Relaxed crystal structures

Nb2V5Cu3 (P4/mmm), relaxed in r2SCAN:
{"group": "P4/mmm", "cell": {"a": 3.115, "c": 14.651}, "sites": [["Nb", "2g", 0, 0, 0.2085], ["V", "1a", 0, 0, 0], ["V", "2h", 0.5, 0.5, 0.0996], ["V", "2h", 0.5, 0.5, 0.3155], ["Cu", "1d", 0.5, 0.5, 0.5], ["Cu", "2g", 0, 0, 0.4146]]}

Nb2V5Cu3 (P-3m1), relaxed in r2SCAN:
{"group": "P-3m1", "cell": {"a": 4.962, "c": 26.422}, "sites": [["Nb", "2d", "1/3", "2/3", 0.0009], ["V", "2c", 0, 0, 0.0457], ["V", "6i", 0.4994, 0.5006, 0.0947], ["Nb", "2c", 0, 0, 0.154], ["V", "2d", "2/3", "1/3", 0.1737], ["Nb", "2d", "1/3", "2/3", 0.1939], ["V", "6i", 0.8342, 0.1658, 0.2531], ["Nb", "2d", "1/3", "2/3", 0.3087], ["V", "2c", 0, 0, 0.3385], ["V", "2d", "2/3", "1/3", 0.3394], ["Cu", "2d", "1/3", "2/3", 0.4086], ["Cu", "6i", 0.8333, 0.1667, 0.4216], ["Cu", "1b", 0, 0, 0.5], ["Cu", "3f", 0.5, 0, 0.5]]}

Nb2V5Cu3 (P2/m), relaxed in r2SCAN:
{"group": "P2/m", "cell": {"a": 9.313, "b": 4.773, "c": 9.311, "beta": 89.72}, "sites": [["Cu", "1a", 0, 0, 0], ["V", "1h", 0.5, 0.5, 0.5], ["Nb", "2m", 0.3827, 0, 0.4012], ["Nb", "2n", 0.8924, 0.5, 0.1074], ["Nb", "2m", 0.4663, 0, 0.1314], ["V", "2m", 0.1157, 0, 0.4695], ["V", "2n", 0.9633, 0.5, 0.3757], ["V", "2n", 0.626, 0.5, 0.0367], ["Cu", "2m", 0.7461, 0, 0.0649], ["Cu", "2m", 0.0648, 0, 0.74], ["Cu", "2n", 0.2352, 0.5, 0.4318], ["Cu", "2n", 0.5718, 0.5, 0.7562], ["V", "4o", 0.1787, 0.2516, 0.1846], ["V", "4o", 0.6864, 0.2549, 0.3174]]}

Nb2V5Cu3 (P-3m1), relaxed in r2SCAN:
{"group": "P-3m1", "cell": {"a": 4.96, "c": 52.609}, "sites": [["Nb", "2d", "1/3", "2/3", 0], ["V", "2c", 0, 0, 0.0231], ["V", "6i", 0.5, 0.5, 0.0473], ["V", "2c", 0, 0, 0.0715], ["Nb", "2d", "1/3", "2/3", 0.0946], ["Nb", "2d", "2/3", "1/3", 0.0945], ["V", "2c", 0, 0, 0.1177], ["V", "6i", 0.4999, 0.5001, 0.1419], ["V", "2c", 0, 0, 0.1663], ["Nb", "2d", "1/3", "2/3", 0.1893], ["Nb", "2d", "2/3", "1/3", 0.1889], ["V", "2c", 0, 0, 0.2124], ["V", "6i", 0.4992, 0.5008, 0.2368], ["Nb", "2c", 0, 0, 0.2668], ["V", "2d", "2/3", "1/3", 0.2766], ["Nb", "2d", "1/3", "2/3", 0.2867], ["V", "6i", 0.8342, 0.1658, 0.3165], ["Nb", "2d", "1/3", "2/3", 0.3445], ["V", "2c", 0, 0, 0.3593], ["V", "2d", "2/3", "1/3", 0.3598], ["Cu", "2d", "1/3", "2/3", 0.3947], ["Cu", "6i", 0.8336, 0.1664, 0.4011], ["Cu", "2c", 0, 0, 0.4411], ["Cu", "6i", 0.4989, 0.5011, 0.4402], ["Cu", "2d", "2/3", "1/3", 0.48], ["Cu", "6i", 0.1671, 0.8329, 0.4802]]}

Nb2V5 (P6/mmm), relaxed in r2SCAN:
{"group": "P6/mmm", "cell": {"a": 4.897, "c": 5.05}, "sites": [["Nb", "2c", "1/3", "2/3", 0], ["V", "2e", 0, 0, 0.2438], ["V", "3g", 0.5, 0, 0.5]]}

Nb2V5Cu3 (P3m1), relaxed in r2SCAN:
{"group": "P3m1", "cell": {"a": 5.034, "c": 51.228}, "sites": [["V", "3d", 0.8323, 0.1677, 0], ["Nb", "1b", "1/3", "2/3", 0.03], ["V", "1a", 0, 0, 0.0398], ["Nb", "1c", "2/3", "1/3", 0.0498], ["V", "3d", 0.169, 0.831, 0.08], ["Nb", "1c", "2/3", "1/3", 0.1101], ["V", "1a", 0, 0, 0.1199], ["Nb", "1b", "1/3", "2/3", 0.1297], ["V", "3d", 0.8309, 0.1691, 0.1598], ["Nb", "1b", "1/3", "2/3", 0.1899], ["V", "1a", 0, 0, 0.1997], ["Nb", "1c", "2/3", "1/3", 0.2095], ["V", "3d", 0.169, 0.831, 0.2396], ["Nb", "1c", "2/3", "1/3", 0.2697], ["V", "1a", 0, 0, 0.2795], ["Nb", "1b", "1/3", "2/3", 0.2894], ["V", "3d", 0.831, 0.169, 0.3194], ["Nb", "1b", "1/3", "2/3", 0.3495], ["V", "1a", 0, 0, 0.3594], ["Nb", "1c", "2/3", "1/3", 0.3692], ["V", "3d", 0.169, 0.831, 0.3993], ["Nb", "1c", "2/3", "1/3", 0.4293], ["V", "1a", 0, 0, 0.4391], ["Nb", "1b", "1/3", "2/3", 0.449], ["V", "3d", 0.831, 0.169, 0.4791], ["Nb", "1b", "1/3", "2/3", 0.5092], ["V", "1a", 0, 0, 0.5189], ["Nb", "1c", "2/3", "1/3", 0.5288], ["V", "3d", 0.169, 0.831, 0.5589], ["Nb", "1c", "2/3", "1/3", 0.5892], ["V", "1a", 0, 0, 0.5988], ["Nb", "1b", "1/3", "2/3", 0.6089], ["V", "3d", 0.8318, 0.1682, 0.6388], ["V", "1b", "1/3", "2/3", 0.6675], ["V", "1a", 0, 0, 0.6772], ["Cu", "1c", "2/3", "1/3", 0.6835], ["Cu", "3d", 0.1716, 0.8284, 0.7146], ["Cu", "1a", 0, 0, 0.7541], ["Cu", "3d", 0.5013, 0.4987, 0.7542], ["Cu", "1b", "1/3", "2/3", 0.7945], ["Cu", "3d", 0.833, 0.167, 0.7945], ["Cu", "1c", "2/3", "1/3", 0.835], ["Cu", "3d", 0.1671, 0.8329, 0.8347], ["Cu", "1a", 0, 0, 0.8744], ["Cu", "3d", 0.4983, 0.5017, 0.8753], ["Cu", "3d", 0.8333, 0.1667, 0.9147], ["Cu", "1b", "1/3", "2/3", 0.9245], ["V", "1a", 0, 0, 0.9567], ["V", "1c", "2/3", "1/3", 0.9569], ["V", "1b", "1/3", "2/3", 0.974]]}

Nb2V5Cu3 (Pmma), relaxed in r2SCAN:
{"group": "Pmma", "cell": {"a": 5.049, "b": 5.05, "c": 43.69}, "sites": [["V", "2a", 0, 0, 0], ["Nb", "2f", 0.25, 0.5, 0.0203], ["V", "4k", 0.75, 0.2501, 0.0406], ["Nb", "2e", 0.25, 0, 0.0609], ["V", "4j", 0.0001, 0.5, 0.0813], ["Nb", "2e", 0.75, 0, 0.1016], ["V", "4k", 0.25, 0.2497, 0.122], ["Nb", "2f", 0.75, 0.5, 0.1422], ["V", "4i", -0.0009, 0, 0.1627], ["Nb", "2f", 0.25, 0.5, 0.1828], ["V", "4k", 0.75, 0.2498, 0.2034], ["Nb", "2e", 0.25, 0, 0.2236], ["V", "4j", -0.0021, 0.5, 0.2439], ["Nb", "2e", 0.75, 0, 0.2649], ["V", "4k", 0.25, 0.2452, 0.2844], ["Nb", "2f", 0.75, 0.5, 0.3049], ["V", "4i", -0.0012, 0, 0.3273], ["V", "2f", 0.25, 0.5, 0.334], ["V", "4k", 0.75, 0.2588, 0.3693], ["Cu", "4k", 0.25, 0.2342, 0.3792], ["Cu", "4i", 0.9917, 0, 0.4187], ["Cu", "4j", 0.9962, 0.5, 0.4172], ["Cu", "4k", 0.25, 0.251, 0.4589], ["Cu", "4k", 0.75, 0.2525, 0.4592], ["Cu", "2c", 0, 0, 0.5], ["Cu", "2d", 0, 0.5, 0.5]]}

Nb2V5Cu3 (P4/nmm), relaxed in r2SCAN:
{"group": "P4/nmm", "origin": 2, "cell": {"a": 3.09, "c": 29.195}, "sites": [["Nb", "2c", 0.25, 0.25, 0.0301], ["Nb", "2c", 0.75, 0.75, 0.0917], ["V", "2c", 0.25, 0.25, 0.1469], ["V", "2c", 0.75, 0.75, 0.1946], ["Cu", "2c", 0.25, 0.25, 0.2431], ["Cu", "2c", 0.75, 0.75, 0.2858], ["V", "2c", 0.25, 0.25, 0.3346], ["V", "2c", 0.75, 0.75, 0.3822], ["V", "2c", 0.25, 0.25, 0.43], ["Cu", "2c", 0.75, 0.75, 0.4787]]}

Nb2V5Cu3 (Amm2), relaxed in r2SCAN:
{"group": "Amm2", "cell": {"a": 4.811, "b": 13.177, "c": 13.148}, "sites": [["Nb", "2a", 0, 0, 0], ["Nb", "2a", 0, 0, 0.2157], ["Nb", "4e", 0.5, 0.1082, 0.6029], ["Nb", "4e", 0.5, 0.2054, 0.7811], ["V", "2a", 0, 0, 0.6091], ["V", "4c", 0.2464, 0, 0.4243], ["V", "4c", 0.2458, 0, 0.7919], ["V", "4d", 0, 0.1689, 0.3155], ["V", "4d", 0, 0.1712, 0.904], ["V", "4e", 0.5, 0.2034, 0.4375], ["V", "8f", 0.2482, 0.1819, 0.1061], ["Cu", "2b", 0.5, 0, 0.1087], ["Cu", "4d", 0, 0.164, 0.5107], ["Cu", "4d", 0, 0.1645, 0.7032], ["Cu", "4e", 0.5, 0.0951, 0.2707], ["Cu", "4e", 0.5, 0.0964, 0.9479]]}

Nb2V5Cu3 (Pmm2), relaxed in r2SCAN:
{"group": "Pmm2", "cell": {"a": 5.001, "b": 5.048, "c": 44}, "sites": [["V", "2e", 0.25, 0, 0], ["Nb", "1b", 0, 0.5, 0.0203], ["V", "2h", 0.5, 0.2501, 0.0407], ["Nb", "1a", 0, 0, 0.061], ["V", "2f", 0.25, 0.5, 0.0814], ["Nb", "1c", 0.5, 0, 0.1017], ["V", "2g", 0, 0.2497, 0.1221], ["Nb", "1d", 0.5, 0.5, 0.1424], ["V", "2e", 0.2505, 0, 0.1628], ["Nb", "1b", 0, 0.5, 0.1831], ["V", "2h", 0.5, 0.2502, 0.2036], ["Nb", "1a", 0, 0, 0.2237], ["V", "2f", 0.2517, 0.5, 0.2442], ["Nb", "1c", 0.5, 0, 0.2648], ["V", "2g", 0, 0.2432, 0.2845], ["Nb", "1d", 0.5, 0.5, 0.3047], ["V", "2e", 0.2544, 0, 0.327], ["V", "1b", 0, 0.5, 0.3345], ["V", "2h", 0.5, 0.2535, 0.3706], ["V", "2g", 0, 0.2392, 0.3774], ["Cu", "2e", 0.2574, 0, 0.4199], ["Cu", "2f", 0.2558, 0.5, 0.4195], ["Cu", "2g", 0, 0.251, 0.4606], ["Cu", "2h", 0.5, 0.25, 0.4615], ["Cu", "2e", 0.249, 0, 0.5019], ["Cu", "2f", 0.2503, 0.5, 0.502], ["Cu", "2g", 0, 0.2515, 0.5426], ["Cu", "2h", 0.5, 0.2489, 0.5433], ["Cu", "2e", 0.24, 0, 0.5836], ["Cu", "2f", 0.2446, 0.5, 0.5842], ["Cu", "2h", 0.5, 0.2389, 0.6219], ["Cu", "2g", 0, 0.2597, 0.6295], ["V", "1d", 0.5, 0.5, 0.6672], ["V", "2e", 0.2532, 0, 0.6718], ["Nb", "1b", 0, 0.5, 0.6952], ["V", "2h", 0.5, 0.243, 0.7157], ["Nb", "1a", 0, 0, 0.7345], ["V", "2f", 0.2488, 0.5, 0.7557], ["Nb", "1c", 0.5, 0, 0.7761], ["V", "2g", 0, 0.2495, 0.7963], ["Nb", "1d", 0.5, 0.5, 0.8169], ["V", "2e", 0.2491, 0, 0.8371], ["Nb", "1b", 0, 0.5, 0.8576], ["V", "2h", 0.5, 0.2493, 0.8779], ["Nb", "1a", 0, 0, 0.8983], ["V", "2f", 0.2499, 0.5, 0.9186], ["Nb", "1c", 0.5, 0, 0.939], ["V", "2g", 0, 0.2501, 0.9593], ["Nb", "1d", 0.5, 0.5, 0.9797]]}

Nb2V5Cu3 (Pmm2), relaxed in r2SCAN:
{"group": "Pmm2", "cell": {"a": 5.015, "b": 5.002, "c": 44.452}, "sites": [["V", "2e", 0.25, 0, 0], ["Nb", "1b", 0, 0.5, 0.0202], ["V", "2h", 0.5, 0.25, 0.0405], ["Nb", "1a", 0, 0, 0.0607], ["V", "2f", 0.2499, 0.5, 0.081], ["Nb", "1c", 0.5, 0, 0.1012], ["V", "2g", 0, 0.2495, 0.1214], ["Nb", "1d", 0.5, 0.5, 0.1416], ["V", "2e", 0.2503, 0, 0.162], ["Nb", "1b", 0, 0.5, 0.182], ["V", "2h", 0.5, 0.2491, 0.2026], ["Nb", "1a", 0, 0, 0.2226], ["V", "2f", 0.2491, 0.5, 0.2426], ["Nb", "1c", 0.5, 0, 0.2632], ["V", "2g", 0, 0.2394, 0.2834], ["Nb", "1d", 0.5, 0.5, 0.3002], ["V", "2e", 0.2592, 0, 0.3288], ["V", "1b", 0, 0.5, 0.3316], ["V", "1d", 0.5, 0.5, 0.3596], ["V", "1c", 0.5, 0, 0.3797], ["V", "2g", 0, 0.2374, 0.378], ["Cu", "2e", 0.2435, 0, 0.4259], ["Cu", "2f", 0.2588, 0.5, 0.4198], ["Cu", "2g", 0, 0.2585, 0.4643], ["Cu", "2h", 0.5, 0.2544, 0.4641], ["Cu", "2e", 0.2494, 0, 0.5045], ["Cu", "2f", 0.2521, 0.5, 0.5051], ["Cu", "2g", 0, 0.251, 0.5452], ["Cu", "2h", 0.5, 0.248, 0.5458], ["Cu", "2e", 0.2398, 0, 0.5859], ["Cu", "2f", 0.2448, 0.5, 0.5864], ["Cu", "2h", 0.5, 0.2397, 0.6239], ["Cu", "2g", 0, 0.2588, 0.6314], ["V", "1d", 0.5, 0.5, 0.6689], ["V", "2e", 0.2533, 0, 0.6735], ["Nb", "1b", 0, 0.5, 0.6969], ["V", "2h", 0.5, 0.2431, 0.7173], ["Nb", "1a", 0, 0, 0.736], ["V", "2f", 0.2488, 0.5, 0.757], ["Nb", "1c", 0.5, 0, 0.7773], ["V", "2g", 0, 0.2495, 0.7973], ["Nb", "1d", 0.5, 0.5, 0.8179], ["V", "2e", 0.2491, 0, 0.838], ["Nb", "1b", 0, 0.5, 0.8583], ["V", "2h", 0.5, 0.2495, 0.8786], ["Nb", "1a", 0, 0, 0.8988], ["V", "2f", 0.25, 0.5, 0.919], ["Nb", "1c", 0.5, 0, 0.9393], ["V", "2g", 0, 0.25, 0.9595], ["Nb", "1d", 0.5, 0.5, 0.9798]]}

Nb2V5Cu3 (P21/m), relaxed in r2SCAN:
{"group": "P2_1/m", "cell": {"a": 2.613, "b": 4.267, "c": 49.555, "beta": 91.82}, "sites": [["Nb", "2e", 0.1506, 0.25, 0.3344], ["Nb", "2e", 0.2401, 0.25, 0.4828], ["Nb", "2e", 0.8033, 0.25, 0.5905], ["Nb", "2e", 0.8716, 0.25, 0.7385], ["V", "2e", 0.0233, 0.25, 0.0369], ["V", "2e", 0.2084, 0.25, 0.8408], ["V", "2e", 0.1259, 0.25, 0.1835], ["V", "2e", 0.313, 0.25, 0.9878], ["V", "2e", 0.5159, 0.25, 0.7912], ["V", "2e", 0.4187, 0.25, 0.135], ["V", "2e", 0.6393, 0.25, 0.9386], ["V", "2e", 0.7361, 0.25, 0.0859], ["V", "2e", 0.9265, 0.25, 0.8895], ["V", "2e", 0.8195, 0.25, 0.2314], ["Cu", "2e", 0.2734, 0.25, 0.5407], ["Cu", "2e", 0.3561, 0.25, 0.6894], ["Cu", "2e", 0.3346, 0.25, 0.6401], ["Cu", "2e", 0.6055, 0.25, 0.2843], ["Cu", "2e", 0.6815, 0.25, 0.3841], ["Cu", "2e", 0.7107, 0.25, 0.4335]]}
